Relaxed structures from a DFT study of an N vacancy near the interface of pseudomorphic Al0.25Ga0.75N on GaN(0001)

They can include metastable forms and reference structures, such as a clean host or a free molecule. Learned potentials proposed many of the starting structures, and made any amorphous part.

A periodic cell (Al40Ga280N319, charge +1), relaxed in HSE06:
639
Lattice="12.7344 11.0283 0 -12.7344 11.0283 0 0 0 25.7721" pbc="T T T"
N -0.001 1.841 0.713
N -4.777 4.594 0.711
N -1.591 4.594 0.714
N 1.588 4.594 0.713
N 4.775 4.594 0.711
N -6.368 7.352 0.666
N -3.184 7.354 0.711
N -0.001 7.351 0.667
N 3.182 7.354 0.711
N 6.365 7.352 0.666
N -11.142 10.11 0.711
N -7.962 10.109 0.711
N -4.774 10.108 0.71
N -1.595 10.108 0.711
N 1.592 10.108 0.711
N 4.772 10.108 0.71
N 7.96 10.109 0.711
N 11.14 10.11 0.711
N -9.553 12.867 0.667
N -6.369 12.869 0.711
N -3.185 12.866 0.665
N -0.001 12.868 0.71
N 3.183 12.866 0.665
N 6.367 12.869 0.71
N 9.55 12.867 0.667
N -4.779 15.623 0.71
N -1.591 15.623 0.71
N 1.589 15.623 0.71
N 4.777 15.623 0.71
N -3.185 18.384 0.71
N -0.001 18.382 0.666
N 3.183 18.384 0.71
Ga -3.185 3.67 1.339
Ga 3.183 3.67 1.339
Ga -4.782 6.436 1.337
Ga -1.588 6.437 1.339
Ga 1.586 6.437 1.339
Ga 4.779 6.436 1.337
Ga -9.552 9.19 1.349
Ga -6.368 9.185 1.336
Ga -3.185 9.191 1.349
Ga -0.001 9.185 1.337
Ga 3.182 9.191 1.349
Ga 6.366 9.185 1.336
Ga 9.549 9.19 1.349
Ga -11.139 11.95 1.339
Ga -7.964 11.95 1.337
Ga 11.136 11.95 1.339
Ga -4.771 11.95 1.335
Ga -1.598 11.95 1.335
Ga 1.595 11.951 1.335
Ga 4.769 11.95 1.335
Ga 7.962 11.95 1.337
Ga -6.368 14.704 1.349
Ga -3.185 14.699 1.335
Ga -0.001 14.705 1.348
Ga 3.182 14.699 1.335
Ga 6.365 14.704 1.349
Ga -4.781 17.464 1.335
Ga -1.588 17.464 1.335
Ga 1.586 17.464 1.335
Ga 4.779 17.464 1.335
Ga -0.001 20.213 1.337
Ga -0.001 3.676 1.354
N -3.184 3.674 3.295
N -0.001 3.676 3.304
N 3.182 3.674 3.295
N -4.778 6.434 3.293
N -1.591 6.434 3.295
N 1.588 6.434 3.295
N 4.776 6.434 3.293
N -9.552 9.191 3.301
N -6.369 9.188 3.292
N -3.185 9.19 3.301
N -0.001 9.188 3.293
N 3.182 9.19 3.301
N 6.366 9.188 3.292
N 9.55 9.191 3.301
N -11.142 11.949 3.295
N -7.963 11.949 3.293
N -4.775 11.948 3.292
N -1.595 11.948 3.292
N 1.593 11.948 3.292
N 4.773 11.948 3.292
N 7.96 11.949 3.293
N 11.14 11.949 3.295
N -6.369 14.705 3.301
N -3.185 14.702 3.292
N -0.001 14.705 3.3
N 3.183 14.702 3.292
N 6.366 14.705 3.301
N -4.779 17.463 3.292
N -1.591 17.463 3.292
N 1.589 17.463 3.292
N 4.776 17.463 3.292
N -0.001 20.217 3.293
Ga -0.001 1.837 3.934
Ga -4.776 4.596 3.932
Ga -1.594 4.596 3.934
Ga 1.592 4.596 3.934
Ga 4.774 4.596 3.932
Ga -6.369 7.352 3.934
Ga -3.185 7.352 3.932
Ga -0.001 7.353 3.936
Ga 3.183 7.352 3.932
Ga 6.366 7.352 3.934
Ga -11.145 10.11 3.932
Ga -7.959 10.11 3.931
Ga -4.778 10.11 3.93
Ga -1.592 10.11 3.93
Ga 1.59 10.11 3.93
Ga 4.775 10.11 3.93
Ga 7.957 10.11 3.931
Ga 11.142 10.11 3.932
Ga -9.552 12.866 3.936
Ga -6.368 12.865 3.93
Ga -3.185 12.867 3.933
Ga -0.001 12.866 3.929
Ga 3.182 12.867 3.933
Ga 6.366 12.865 3.93
Ga 9.549 12.866 3.936
Ga -4.775 15.624 3.93
Ga -1.594 15.624 3.929
Ga 1.591 15.624 3.929
Ga 4.773 15.624 3.93
Ga -3.185 18.379 3.93
Ga -0.001 18.38 3.933
Ga 3.182 18.379 3.93
N -0.001 1.838 5.891
N -4.776 4.595 5.889
N -1.593 4.595 5.891
N 1.591 4.595 5.891
N 4.773 4.595 5.889
N -6.368 7.352 5.889
N -3.185 7.352 5.889
N -0.001 7.352 5.891
N 3.182 7.352 5.889
N 6.366 7.352 5.889
N -11.144 10.11 5.889
N -7.96 10.11 5.888
N -4.777 10.11 5.887
N -1.593 10.109 5.887
N 1.59 10.109 5.887
N 4.775 10.11 5.887
N 7.957 10.11 5.888
N 11.142 10.11 5.889
N -9.552 12.867 5.891
N -6.369 12.866 5.888
N -3.185 12.866 5.888
N -0.001 12.866 5.886
N 3.183 12.866 5.888
N 6.366 12.866 5.888
N 9.55 12.867 5.891
N -4.776 15.624 5.887
N -1.593 15.624 5.886
N 1.591 15.624 5.886
N 4.774 15.624 5.887
N -3.185 18.38 5.887
N -0.001 18.381 5.889
N 3.183 18.38 5.887
Ga -3.185 3.677 6.525
Ga -0.001 3.676 6.526
Ga 3.183 3.677 6.525
Ga -4.777 6.433 6.524
Ga -1.594 6.433 6.525
Ga 1.591 6.433 6.525
Ga 4.774 6.433 6.524
Ga -9.552 9.19 6.523
Ga -6.368 9.191 6.523
Ga -3.185 9.191 6.523
Ga -0.001 9.192 6.524
Ga 3.182 9.191 6.523
Ga 6.366 9.191 6.523
Ga 9.549 9.19 6.523
Ga -11.144 11.947 6.525
Ga -7.959 11.947 6.524
Ga -4.777 11.947 6.523
Ga -1.593 11.948 6.523
Ga 1.59 11.948 6.523
Ga 4.774 11.947 6.523
Ga 7.957 11.947 6.524
Ga 11.142 11.947 6.525
Ga -6.368 14.704 6.523
Ga -3.185 14.705 6.522
Ga -0.001 14.705 6.522
Ga 3.182 14.705 6.522
Ga 6.365 14.704 6.523
Ga -4.776 17.461 6.523
Ga -1.593 17.461 6.523
Ga 1.591 17.461 6.523
Ga 4.774 17.461 6.523
Ga -0.001 20.219 6.524
N -3.185 3.677 8.483
N -0.001 3.676 8.487
N 3.182 3.677 8.483
N -4.777 6.433 8.481
N -1.593 6.433 8.483
N 1.591 6.433 8.483
N 4.774 6.433 8.481
N -9.552 9.19 8.483
N -6.368 9.191 8.48
N -3.185 9.191 8.483
N -0.001 9.191 8.481
N 3.182 9.191 8.483
N 6.366 9.191 8.48
N 9.549 9.19 8.483
N -11.144 11.947 8.483
N -7.96 11.947 8.481
N -4.777 11.947 8.48
N -1.593 11.947 8.479
N 1.59 11.947 8.479
N 4.774 11.947 8.48
N 7.957 11.947 8.481
N 11.142 11.947 8.483
N -6.368 14.705 8.482
N -3.185 14.705 8.479
N -0.001 14.705 8.481
N 3.182 14.705 8.479
N 6.366 14.705 8.483
N -4.776 17.461 8.48
N -1.593 17.462 8.479
N 1.591 17.462 8.479
N 4.774 17.461 8.48
N -0.001 20.219 8.481
Ga -0.001 1.837 9.117
Ga -4.777 4.596 9.115
Ga -1.594 4.596 9.117
Ga 1.592 4.596 9.117
Ga 4.775 4.596 9.115
Ga -6.369 7.352 9.113
Ga -3.186 7.352 9.115
Ga -0.001 7.354 9.113
Ga 3.184 7.352 9.115
Ga 6.367 7.353 9.113
Ga -11.145 10.109 9.115
Ga -7.959 10.11 9.115
Ga -4.778 10.111 9.115
Ga -1.592 10.111 9.115
Ga 1.59 10.111 9.115
Ga 4.776 10.111 9.115
Ga 7.956 10.11 9.115
Ga 11.142 10.109 9.115
Ga -9.551 12.866 9.113
Ga -6.367 12.865 9.115
Ga -3.184 12.867 9.112
Ga -0.001 12.866 9.115
Ga 3.182 12.867 9.112
Ga 6.365 12.865 9.115
Ga 9.549 12.866 9.113
Ga -4.775 15.624 9.115
Ga -1.594 15.624 9.115
Ga 1.592 15.624 9.115
Ga 4.772 15.624 9.115
Ga -3.185 18.379 9.115
Ga -0.001 18.38 9.113
Ga 3.182 18.379 9.115
N -0.001 1.836 11.081
N -4.775 4.597 11.075
N -1.595 4.596 11.081
N 1.593 4.596 11.081
N 4.773 4.597 11.075
N -6.369 7.352 11.069
N -3.185 7.35 11.075
N -0.001 7.353 11.071
N 3.183 7.35 11.075
N 6.366 7.352 11.069
N -11.146 10.11 11.075
N -7.958 10.11 11.075
N -4.779 10.111 11.074
N -1.591 10.111 11.074
N 1.588 10.111 11.074
N 4.777 10.111 11.074
N 7.955 10.11 11.075
N 11.144 10.11 11.075
N -9.551 12.866 11.071
N -6.368 12.864 11.074
N -3.185 12.867 11.068
N -0.001 12.864 11.073
N 3.182 12.867 11.068
N 6.366 12.864 11.074
N 9.549 12.866 11.071
N -4.774 15.625 11.074
N -1.595 15.625 11.073
N 1.593 15.625 11.073
N 4.772 15.625 11.074
N -3.185 18.378 11.074
N -0.001 18.38 11.069
N 3.182 18.378 11.074
Ga -3.189 3.673 11.706
Ga -0.001 3.676 11.698
Ga 3.186 3.673 11.706
Ga -4.78 6.435 11.709
Ga -1.592 6.438 11.706
Ga 1.59 6.438 11.706
Ga 4.777 6.435 11.709
Ga -9.551 9.189 11.698
Ga -6.368 9.188 11.71
Ga -3.185 9.192 11.698
Ga -0.001 9.191 11.709
Ga 3.183 9.192 11.698
Ga 6.365 9.188 11.71
Ga 9.548 9.189 11.698
Ga -11.139 11.946 11.706
Ga -7.959 11.947 11.709
Ga -4.774 11.949 11.71
Ga -1.595 11.95 11.71
Ga 1.592 11.95 11.71
Ga 4.771 11.949 11.71
Ga 7.957 11.947 11.709
Ga 11.137 11.946 11.706
Ga -6.366 14.704 11.698
Ga -3.184 14.702 11.71
Ga -0.001 14.705 11.698
Ga 3.182 14.702 11.71
Ga 6.364 14.704 11.698
Ga -4.778 17.462 11.71
Ga -1.591 17.462 11.71
Ga 1.589 17.462 11.71
Ga 4.776 17.462 11.71
Ga -0.001 20.214 11.709
N -9.551 9.19 13.649
N -3.185 9.191 13.649
N 3.182 9.191 13.649
N 9.549 9.19 13.649
N -6.368 14.704 13.649
N -0.001 14.705 13.648
N 6.365 14.704 13.649
N -3.187 3.641 13.674
N 3.185 3.641 13.674
N -0.001 3.676 13.665
N -4.806 6.451 13.673
N -1.563 6.453 13.674
N 1.561 6.453 13.674
N 4.804 6.451 13.673
N -6.368 9.155 13.672
N -0.001 9.156 13.672
N 6.365 9.155 13.672
N -11.112 11.963 13.674
N -7.989 11.964 13.672
N -4.746 11.965 13.672
N -1.623 11.965 13.672
N 1.621 11.965 13.672
N 4.744 11.965 13.672
N 7.987 11.965 13.672
N 11.11 11.963 13.674
N -3.185 14.67 13.672
N 3.182 14.67 13.672
N -4.807 17.479 13.672
N -1.563 17.479 13.672
N 1.561 17.479 13.672
N 4.804 17.479 13.672
N -0.001 20.184 13.673
Ga -0.001 1.826 14.264
Ga -4.784 4.596 14.285
Ga -1.603 4.601 14.264
Ga 1.601 4.601 14.264
Ga 4.782 4.596 14.285
Al -6.37 7.353 14.273
Ga -3.189 7.358 14.284
Al -0.001 7.357 14.27
Ga 3.186 7.358 14.285
Al 6.367 7.353 14.273
Ga -11.141 10.103 14.285
Ga -7.96 10.107 14.286
Ga -4.775 10.11 14.287
Ga -1.595 10.111 14.286
Ga 1.592 10.111 14.286
Ga 4.773 10.11 14.287
Ga 7.958 10.107 14.286
Ga 11.139 10.103 14.285
Al -9.548 12.864 14.27
Ga -6.366 12.868 14.286
Al -3.184 12.867 14.273
Ga -0.001 12.869 14.287
Al 3.182 12.867 14.273
Ga 6.364 12.868 14.285
Al 9.546 12.864 14.27
Ga -4.776 15.623 14.287
Ga -1.591 15.622 14.287
Ga 1.589 15.622 14.287
Ga 4.774 15.623 14.287
Ga -3.185 18.381 14.287
Al -0.001 18.378 14.273
Ga 3.182 18.381 14.287
N -4.804 4.577 16.245
N 4.802 4.577 16.245
N -6.367 7.352 16.169
N -3.183 7.385 16.245
N -0.001 7.352 16.168
N 3.181 7.385 16.245
N 6.365 7.352 16.169
N -11.114 10.095 16.245
N -7.99 10.092 16.244
N -4.746 10.091 16.245
N -1.623 10.091 16.244
N 1.621 10.091 16.244
N 4.743 10.091 16.245
N 7.988 10.092 16.244
N 11.112 10.095 16.245
N -9.552 12.867 16.168
N -6.368 12.901 16.245
N -3.185 12.866 16.169
N -0.001 12.902 16.244
N 3.183 12.866 16.169
N 6.366 12.901 16.244
N 9.55 12.867 16.168
N -4.808 15.606 16.245
N -1.563 15.607 16.245
N 1.561 15.607 16.245
N 4.806 15.606 16.245
N -3.185 18.417 16.245
N -0.001 18.382 16.169
N 3.182 18.417 16.245
N -0.001 1.871 16.252
N -1.564 4.579 16.252
N 1.562 4.579 16.252
Al -0.001 3.676 16.68
Ga -3.194 3.662 16.842
Ga 3.192 3.662 16.842
Ga -4.786 6.438 16.845
Ga -1.585 6.449 16.842
Ga 1.583 6.449 16.842
Ga 4.783 6.438 16.845
Al -9.551 9.19 16.842
Ga -6.368 9.182 16.846
Al -3.184 9.192 16.842
Ga -0.001 9.188 16.845
Al 3.182 9.192 16.842
Ga 6.365 9.182 16.846
Al 9.548 9.19 16.842
Ga -11.126 11.946 16.842
Ga -7.962 11.949 16.845
Ga 7.96 11.949 16.845
Ga 11.124 11.946 16.842
Ga -4.768 11.951 16.846
Ga -1.6 11.953 16.846
Ga 1.598 11.953 16.847
Ga 4.765 11.951 16.846
Al -6.367 14.704 16.843
Ga -3.185 14.696 16.847
Al -0.001 14.705 16.843
Ga 3.182 14.696 16.847
Al 6.364 14.704 16.841
Ga -4.783 17.466 16.847
Ga -1.586 17.465 16.847
Ga 1.584 17.465 16.847
Ga 4.781 17.466 16.847
Ga -0.001 20.208 16.846
N -9.556 9.199 18.735
N -3.18 9.182 18.735
N 3.178 9.182 18.735
N 9.553 9.199 18.735
N -6.377 14.704 18.736
N -0.001 14.705 18.735
N 6.375 14.704 18.735
N -3.159 3.638 18.8
N 3.158 3.638 18.8
N -4.805 6.45 18.803
N -1.547 6.43 18.8
N 1.545 6.431 18.8
N 4.803 6.45 18.803
N -0.001 9.146 18.803
N -6.368 9.153 18.804
N 6.366 9.153 18.804
N -11.123 11.989 18.8
N -7.998 11.97 18.803
N -4.745 11.964 18.804
N -1.626 11.964 18.804
N 1.623 11.964 18.804
N 4.742 11.964 18.804
N 7.996 11.969 18.803
N 11.121 11.989 18.8
N -3.188 14.667 18.804
N 3.185 14.667 18.804
N -4.81 17.482 18.804
N -1.561 17.483 18.804
N 1.558 17.483 18.804
N 4.807 17.482 18.804
N -0.001 20.186 18.803
Ga -0.001 1.847 19.423
Ga -4.784 4.595 19.412
Ga -1.586 4.591 19.423
Ga 1.585 4.591 19.423
Ga 4.781 4.596 19.412
Al -6.369 7.353 19.408
Ga -3.188 7.357 19.412
Al -0.001 7.353 19.412
Ga 3.186 7.358 19.412
Al 6.367 7.353 19.408
Ga -11.141 10.104 19.412
Ga -7.965 10.106 19.409
Ga -4.768 10.104 19.409
Ga -1.599 10.106 19.41
Ga 1.596 10.106 19.41
Ga 4.766 10.104 19.409
Ga 7.963 10.106 19.41
Ga 11.138 10.104 19.412
Al -9.55 12.866 19.412
Ga -6.368 12.873 19.409
Al -3.185 12.866 19.407
Ga -0.001 12.875 19.409
Al 3.182 12.866 19.407
Ga 6.365 12.872 19.409
Al 9.548 12.866 19.412
Ga -4.784 15.621 19.409
Ga -1.587 15.62 19.409
Ga 1.585 15.62 19.409
Ga 4.782 15.621 19.409
Ga -3.184 18.39 19.409
Al -0.001 18.38 19.408
Ga 3.181 18.39 19.409
N -6.366 7.351 21.296
N -0.001 7.351 21.296
N 6.364 7.351 21.296
N -9.552 12.867 21.296
N -3.185 12.866 21.296
N 3.183 12.866 21.296
N 9.55 12.867 21.296
N -0.001 18.384 21.296
N -0.001 1.884 21.361
N -4.804 4.575 21.364
N -1.553 4.572 21.361
N 1.551 4.572 21.361
N 4.802 4.575 21.364
N -3.181 7.386 21.364
N 3.179 7.386 21.364
N -11.112 10.096 21.364
N -7.992 10.091 21.365
N -4.743 10.089 21.365
N -1.625 10.09 21.365
N 1.622 10.09 21.365
N 4.741 10.089 21.365
N 7.99 10.091 21.365
N 11.11 10.096 21.364
N -6.369 12.903 21.366
N -0.001 12.904 21.365
N 6.367 12.903 21.365
N -4.811 15.605 21.365
N -1.561 15.606 21.365
N 1.559 15.606 21.365
N 4.809 15.605 21.365
N -3.185 18.42 21.365
N 3.183 18.42 21.365
Ga -3.19 3.662 21.977
Al -0.001 3.676 21.985
Ga 3.188 3.662 21.977
Ga -4.785 6.438 21.974
Ga -1.584 6.445 21.977
Ga 1.581 6.445 21.977
Ga 4.782 6.438 21.974
Al -9.551 9.19 21.972
Ga -6.367 9.181 21.972
Al -3.184 9.191 21.972
Ga -0.001 9.186 21.973
Al 3.181 9.191 21.972
Ga 6.365 9.181 21.972
Al 9.548 9.19 21.972
Ga -11.129 11.95 21.977
Ga -7.964 11.95 21.973
Ga 7.961 11.95 21.973
Ga 11.127 11.95 21.977
Ga -4.768 11.951 21.971
Ga -1.6 11.953 21.971
Ga 1.598 11.953 21.971
Ga 4.765 11.951 21.971
Al -6.367 14.704 21.972
Ga -3.185 14.696 21.97
Al -0.001 14.705 21.971
Ga 3.182 14.696 21.97
Al 6.365 14.703 21.972
Ga -4.784 17.466 21.971
Ga -1.586 17.466 21.971
Ga 1.583 17.466 21.971
Ga 4.782 17.466 21.971
Ga -0.001 20.209 21.974
N -3.182 3.637 23.926
N 3.18 3.637 23.926
N -0.001 3.676 23.867
N -4.81 6.453 23.926
N -1.558 6.45 23.926
N 1.556 6.451 23.926
N 4.808 6.453 23.926
N -0.001 9.149 23.927
N -9.553 9.192 23.863
N -6.369 9.151 23.926
N -3.184 9.189 23.864
N 3.182 9.189 23.864
N 6.366 9.151 23.926
N 9.55 9.192 23.863
N -11.111 11.969 23.926
N -7.996 11.968 23.926
N -4.743 11.967 23.926
N -1.627 11.966 23.926
N 1.625 11.966 23.926
N 4.741 11.967 23.926
N 7.993 11.968 23.926
N 11.109 11.969 23.926
N -6.37 14.705 23.864
N -3.186 14.665 23.925
N -0.001 14.705 23.863
N 3.183 14.665 23.925
N 6.368 14.705 23.863
N -4.811 17.482 23.926
N -1.559 17.482 23.926
N 1.556 17.482 23.926
N 4.809 17.482 23.926
N -0.001 20.181 23.927
Ga -0.001 1.843 24.538
Ga -4.782 4.593 24.533
Ga -1.589 4.593 24.538
Ga 1.587 4.593 24.538
Ga 4.78 4.593 24.533
Al -6.369 7.353 24.54
Ga -3.186 7.358 24.533
Al -0.001 7.353 24.543
Ga 3.183 7.358 24.533
Al 6.367 7.353 24.54
Ga -11.139 10.106 24.533
Ga -7.965 10.107 24.532
Ga -4.772 10.107 24.531
Ga -1.598 10.107 24.531
Ga 1.595 10.107 24.532
Ga 4.77 10.107 24.531
Ga 7.962 10.107 24.532
Ga 11.137 10.106 24.533
Al -9.551 12.866 24.543
Ga -6.368 12.872 24.531
Al -3.185 12.867 24.539
Ga -0.001 12.872 24.53
Al 3.182 12.867 24.539
Ga 6.365 12.872 24.532
Al 9.549 12.866 24.543
Ga -4.781 15.621 24.53
Ga -1.589 15.621 24.53
Ga 1.586 15.621 24.53
Ga 4.778 15.621 24.53
Ga -3.185 18.386 24.53
Al -0.001 18.38 24.54
Ga 3.182 18.386 24.53
